Computed properties of V3Ru5 (Pbam)

The starting structure is a guess, made by putting other elements into another crystal's structure, and relaxing or resizing it with learned potentials.

Structure relaxed by r2SCAN in our DFT code. Also run on that structure: the hybrid HSE06 (our DFT code). Relaxed separately: PBEsol (our DFT code).

Computing times, on virtual CPUs of a shared AMD EPYC server
Method | k-points | One run
r2SCAN (our DFT code) | 7×3×8 | 2.1 min on 1 CPU
r2SCAN (VASP) | 7×3×8 | not given
PBEsol (our DFT code) | 7×3×8 | 81 s on 1 CPU
OFR2 (VASP) | 7×3×8 | not given
r2SCAN+SOC (our DFT code) | 7×3×8 | 98 s on 4 CPUs
HSE06 (our DFT code) | 7×3×8 | 80 s on 12 CPUs
HSE12s (our DFT code) | 7×3×8 | 74 s on 12 CPUs
One run is the wall time to compute the 16-atom cell from scratch, at fixed geometry with those k-points, plus any analysis of its bands, orbitals and charges, which differs between methods.

HSE06 tends to make a metal's bands too wide and its moments too large, so a GGA is often nearer to measurement. The density of states is a broadened average over interpolated bands, and can be 20% or more from the value at the Fermi level itself.

The crystal is orthorhombic (Pbam). Its primitive cell in extended XYZ format, in Å:
16
Lattice="5.203 0 0 0 10.0617 0 0 0 4.1116" pbc="T T T"
V 0 0 0
V 2.602 5.031 0
V 0.769 3.612 2.056
V 4.434 6.45 2.056
V 3.37 1.419 2.056
V 1.833 8.643 2.056
Ru 0 5.031 0
Ru 2.602 0 0
Ru 0.7 7.746 0
Ru 4.503 2.315 0
Ru 3.302 7.346 0
Ru 1.901 2.716 0
Ru 0.909 1.097 2.056
Ru 4.294 8.965 2.056
Ru 3.51 3.934 2.056
Ru 1.693 6.127 2.056

Formation energy (eV/atom): r2SCAN gives −0.293, PBEsol gives −0.223
Volume per atom (Å³): r2SCAN gives 13.45, PBEsol gives 13.24
Bulk modulus (GPa): PBEsol gives 287
Density of states within 0.4 eV of E_F (states/eV per atom): r2SCAN gives 0.52, HSE06 gives 0.32, PBEsol gives 0.60
Shear modulus (GPa): PBEsol gives 125
Debye temperature from elasticity (K): PBEsol gives 490

It has no band gap in r2SCAN, and the states at the Fermi level are mainly Ru d and V d. It has none in HSE06 or HSE12s either.

At 0 K, PBEsol finds no imaginary vibration at the zone centre.